Relaxed surfaces of BiSrGaTiO6 (Pm)

Miller indices refer to the conventional cell with roughly a = 5.4 Å, b = 5.3 Å, c = 4.6 Å, beta = 88.5°. A slab's termination, or an adsorbate's site, needn't be the most stable one. Unless it was free, the lattice is the bulk crystal's, which may come from another functional.

A (110) slab (3 Bi, 3 Ga, 18 O, 3 Sr and 3 Ti atoms), relaxed in r2SCAN with the first 10 atoms held:
30
Lattice="4.5488 0 0 -0.1524 7.5589 0 0 0 24.8888" pbc="T T F"
Ga 1.792 0.003 11.496
O 2.163 1.885 11.514
Ti 1.71 3.733 11.545
O -0.058 3.8 11.479
O 2.228 5.649 11.545
O 4.37 7.357 11.701
Bi 3.615 5.835 13.219
Sr 3.992 1.928 13.346
O 2.163 3.759 13.394
O 2.228 7.508 13.409
O 1.893 5.71 7.501
O 2.164 1.971 7.66
Ga 1.614 3.882 7.847
Ti 1.524 7.532 7.836
O 4.49 0.102 7.88
O 4.359 3.745 8.013
Bi 3.69 2.116 9.233
Sr 3.843 5.753 9.548
O 2.234 3.794 9.633
O 1.937 7.48 9.59
O 0.084 0.026 15.303
O 2.394 1.87 15.295
Ga 1.787 3.756 15.294
O 2.092 5.646 15.322
Ti 1.715 7.517 15.361
O -0.038 3.532 15.487
Sr 3.915 5.668 16.933
Bi 3.678 2.06 16.976
O 2.409 0.007 17.147
O 2.371 3.702 17.219

A (010) slab (6 Bi, 6 Ga, 36 O, 6 Sr and 6 Ti atoms), relaxed in r2SCAN:
60
Lattice="5.355 0 0 0.2589 9.094 0 0 0 31.4113" pbc="T T F"
O 5.176 4.555 8.009
Bi 3.156 5.622 8.085
Ga 5.325 2.841 8.331
O 1.448 1.933 8.684
O 4.03 1.83 8.973
O 1.703 6.899 9.239
O 4.264 6.929 9.255
O 2.799 4.306 9.779
Ti 2.606 2.472 10.095
Sr 0.013 0.262 10.261
Sr 0.352 5.238 10.501
Ti 2.885 7.439 10.527
O 2.625 0.136 10.629
O 1.143 2.548 11.322
O 3.843 2.297 11.711
O 4.226 6.746 11.816
O 1.609 6.908 11.881
O 5.088 0.083 12.942
Ga 5.409 2.752 12.902
Bi 2.946 0.839 12.982
O 5.212 4.59 13.128
Ga 0.231 7.352 13.124
Bi 3.144 5.361 13.151
O 1.48 2.338 14.14
O 4.091 2.209 14.336
O 4.089 6.814 14.397
O 1.394 7.09 14.613
O 2.848 4.573 15.542
Sr 0.096 0.584 15.631
Ti 2.685 2.799 15.582
Sr 0.225 5.131 15.78
Ti 2.814 7.346 15.83
O 2.718 0.026 15.869
O 1.265 2.543 16.798
O 3.959 2.267 17.014
O 4.22 6.756 17.075
O 1.609 6.885 17.271
O 5.082 0.044 18.284
Bi 3.014 0.814 18.26
Ga 0.102 2.805 18.287
Bi 3.076 5.386 18.429
O 5.217 4.63 18.469
Ga 5.538 7.299 18.51
O 1.479 2.361 19.53
O 4.096 2.199 19.595
O 3.973 6.844 19.7
O 1.272 7.095 20.09
O 2.754 4.683 20.782
Sr 0.223 0.691 20.91
Ti 2.755 2.892 20.884
Sr 0.142 4.809 21.15
Ti 2.735 7.019 21.316
O 2.928 8.853 21.632
O 1.574 2.352 22.172
O 4.134 2.382 22.157
O 4.159 6.377 22.438
O 1.578 6.48 22.727
Ga 5.454 7.388 23.08
Bi 3.026 1.075 23.327
O 5.046 0.008 23.402

A (11-1) slab (4 Bi, 4 Ga, 24 O, 4 Sr and 4 Ti atoms), relaxed in r2SCAN with the first 16 atoms held:
40
Lattice="7.0126 0 0 -3.0495 6.4385 0 0 0 27.1149" pbc="T T F"
Bi 1.717 1.027 11.784
Ti 4.984 1.438 11.847
Sr 3.503 4.523 11.875
Ga -0.051 4.602 11.89
O -1.313 3.178 12.135
O 3.618 0.042 12.2
O -1.822 5.997 13.456
O 0.729 4.145 13.581
O 5.676 1.016 13.658
O 3.18 2.537 13.659
Bi -1.234 2.951 14.662
Ti 2.033 3.362 14.725
Sr 3.602 0.008 14.753
Ga 0.048 0.087 14.768
O 2.749 5.102 15.013
O 0.668 1.966 15.078
O 6.832 0.231 7.862
O -0.636 5.041 8.019
O 4.604 1.698 8.336
Bi 1.954 6.057 8.706
Sr -0.215 2.706 8.794
Ti -1.887 5.845 8.865
O 1.808 1.352 9.241
Ga 3.259 2.546 9.188
O 3.697 4.364 9.182
O 5.978 0.553 10.662
O 1.163 4.011 10.666
O -1.456 5.562 10.8
O 3.569 2.258 11.009
O 0.143 4.49 16.322
O 5.336 1.406 16.479
O 2.656 2.968 16.588
O -2.35 6.074 16.608
Bi 2.969 5.021 17.342
Ga 4.003 2.027 17.537
Sr 0.621 2.021 17.591
Ti -0.632 5.105 17.816
O 2.939 0.579 18.034
O 4.636 3.78 18.091
O 0.291 4.156 18.905

A (111) slab (4 Bi, 4 Ga, 24 O, 4 Sr and 4 Ti atoms), relaxed in r2SCAN with the first 15 atoms held:
40
Lattice="6.9269 0 0 -2.8871 6.3907 0 0 0 27.1019" pbc="T T F"
Sr 0.305 1.97 11.715
Ti 3.824 2.044 11.826
Ga -1.141 5.217 11.793
O 4.53 3.794 12.07
O 2.446 0.661 12.185
O 4.53 1.577 13.531
O 1.986 3.193 13.571
O -0.441 4.853 13.633
O 0.237 0.088 13.708
Bi 2.378 0.518 14.361
Ga 5.786 0.76 14.729
Sr 4.345 3.904 14.65
Ti 0.936 3.977 14.762
O 1.643 5.728 15.006
O -0.441 2.595 15.121
O 5.504 0.758 7.726
O -1.759 5.511 7.895
O 3.243 2.207 8.046
Bi 5.269 2.658 8.529
Sr 0.44 6.216 8.632
Ti 3.95 6.306 8.791
Ga 2.002 3.038 9.035
O 0.561 1.886 9.052
O 2.465 4.875 9.147
O 4.871 1.44 10.459
O -2.52 6.036 10.638
O 0.219 4.587 10.71
O 2.407 2.913 10.856
Bi 2.39 4.977 11.486
O -0.906 5.233 16.182
O 1.591 3.524 16.463
O 6.527 0.395 16.589
O 4.252 1.884 16.639
Bi -0.318 2.38 17.316
Ga 2.932 2.717 17.548
Sr 1.486 5.823 17.527
Ti -1.77 5.667 17.732
O 1.652 1.384 18.021
O 3.677 4.391 18.016
O -0.522 5.167 18.797
